Relaxed structures from a DFT study of the aqueous cleavage of the Si-C bond of Si(OH)F2-CH2SiH3 (a cluster model of SiC or SiCO) by HF2⁻; 3 further explicit waters

They can include metastable forms and fragments. Learned potentials proposed many of the starting structures.

The reactants' complex (1 C, 4 F, 13 H, 4 O and 2 Si atoms, charge -1, singlet), relaxed in B3LYP-D4 in a continuum of water:
24
pbc="F F F"
O -1.438 -1.31 1.619
Si -2.104 0.087 1.184
F -2.871 0.636 2.493
F -3.314 -0.178 0.144
C -0.988 1.368 0.509
Si 0.391 1.988 1.624
F 2.371 0.85 -1.515
F 0.414 0.792 -2.688
O 2.609 -1.149 0.214
O 0.198 -2.448 -0.02
O -0.921 -1.465 -2.313
H -0.777 -1.775 0.998
H -1.6 2.236 0.205
H -0.529 0.964 -0.412
H 1.212 2.995 0.906
H 1.271 0.872 2.051
H -0.177 2.624 2.841
H 1.395 0.826 -2.099
H 2.539 -0.38 -0.405
H 2.628 -0.752 1.098
H 1.078 -2.001 0.061
H -0.163 -2.15 -0.893
H -0.795 -2.006 -3.107
H -0.431 -0.624 -2.493

The products' complex (1 C, 4 F, 13 H, 4 O and 2 Si atoms, charge -1, singlet), relaxed in B3LYP-D4 in a continuum of water:
24
pbc="F F F"
O 1.186 -0.691 0.431
Si 2.17 -1.269 -0.765
F 1.843 -1.079 -2.362
F 1.36 -2.764 -0.801
C -0.366 1.625 -1.98
Si -1.694 0.407 -1.486
F 3.014 0.197 -0.782
F 3.568 -2.055 -0.415
O 0.638 1.669 1.593
O -0.854 -1.999 1.647
O -1.408 0.381 2.909
H 0.911 0.854 1.098
H -0.079 1.48 -3.034
H -0.73 2.659 -1.86
H -1.254 -0.999 -1.674
H -2.915 0.607 -2.315
H -2.088 0.583 -0.065
H -1.138 -1.186 2.136
H 0.307 2.274 0.913
H -1.194 0.372 3.854
H 0.531 1.499 -1.357
H 0.473 -1.283 0.777
H -1.589 -2.204 1.049
H -0.693 0.921 2.487

An intermediate (1 C, 4 F, 13 H, 4 O and 2 Si atoms, charge -1, singlet), relaxed in B3LYP-D4 in a continuum of water:
24
pbc="F F F"
O 0.332 -1.282 -0.606
Si -0.57 0.266 -0.617
F -1.739 1.483 -0.365
F -1.411 -0.269 -1.998
C 0.724 1.307 -1.551
Si 0.274 3.075 -1.904
F 0.067 0.579 0.951
F 2.463 -1.736 0.307
O 1.257 -1.128 2.712
O -1.972 -0.85 0.398
O -0.989 -2.606 2.154
H 0.201 -1.795 -1.417
H 1.671 1.309 -0.984
H 0.946 0.822 -2.518
H 1.352 3.781 -2.662
H 0.057 3.87 -0.664
H -0.955 3.194 -2.737
H 0.825 -0.39 2.234
H 1.502 -1.51 -0.123
H -2.59 -0.275 0.875
H 1.87 -1.473 2.031
H -1.614 -1.501 1.07
H -0.164 -2.157 2.468
H -1.54 -2.714 2.945

An intermediate (1 C, 4 F, 13 H, 4 O and 2 Si atoms, charge -1, singlet), relaxed in B3LYP-D4 in a continuum of water:
24
pbc="F F F"
O 1.346 -0.601 -0.839
Si 0.028 -1.892 -0.493
F 1.215 -2.657 0.339
F -0.97 -3.245 -0.322
C -1.122 -0.714 0.367
Si -2.619 -0.189 -0.632
F 2.276 0.524 1.133
F -0.055 -2.034 -2.126
O 1.058 2.724 0.391
O 1.094 -0.469 3.268
O 0.631 1.629 -2.073
H 1.773 -0.165 0.003
H -0.601 0.199 0.691
H -1.515 -1.214 1.269
H -3.46 -1.36 -0.99
H -3.457 0.755 0.154
H -2.223 0.493 -1.891
H 1.529 -0.094 2.459
H 1.518 1.918 0.752
H 1.296 1.977 -2.686
H 1.068 0.172 -1.416
H 0.201 -0.702 2.977
H 0.238 2.798 0.901
H 0.75 2.147 -1.235

An intermediate (1 C, 4 F, 13 H, 4 O and 2 Si atoms, charge -1, singlet), relaxed in B3LYP-D4 in a continuum of water:
24
pbc="F F F"
O -0.445 -0.002 2.314
Si 0.629 -0.591 0.712
F 1.884 0.252 1.512
F 0.975 -1.968 1.649
C 1.585 -1.136 -0.841
Si 3.34 -0.544 -0.987
F -0.876 -1.294 0.253
F 0.107 0.917 0.034
O -3.094 0.005 -0.66
O -2.703 1.267 1.737
O -1.341 1.633 -2.124
H 0.081 0.595 2.869
H 1.044 -0.791 -1.741
H 1.599 -2.239 -0.895
H 4.208 -1.05 0.112
H 3.444 0.941 -0.997
H 3.977 -1.007 -2.258
H -3.421 1.05 2.351
H -2.36 -0.585 -0.387
H -0.995 1.209 -2.924
H -1.299 0.487 2.106
H -2.969 0.867 0.869
H -2.653 0.612 -1.296
H -0.718 1.374 -1.409

An intermediate (1 C, 4 F, 13 H, 4 O and 2 Si atoms, charge -1, singlet), relaxed in B3LYP-D4 in a continuum of water:
24
pbc="F F F"
O -0.611 1.579 0.726
Si -1.41 0.189 0.211
F -2.105 -0.773 1.359
F -2.89 1.05 0.076
C -1.424 -0.388 -1.563
Si -2.2 -2.068 -1.827
F 2.992 1.708 2.539
F 0.093 -0.683 0.536
O 2.38 -0.344 -0.906
O 2.02 2.038 0.381
O 1.417 -0.592 2.982
H -1.169 2.372 0.721
H -1.98 0.331 -2.187
H -0.393 -0.445 -1.95
H -2.163 -2.453 -3.264
H -1.486 -3.122 -1.06
H -3.624 -2.076 -1.396
H 1.535 -0.611 -0.486
H 2.193 -0.332 -1.858
H 2.276 1.255 -0.171
H 1.04 1.923 0.508
H 2.58 1.867 1.59
H 0.934 -0.618 2.133
H 1.993 0.193 2.906
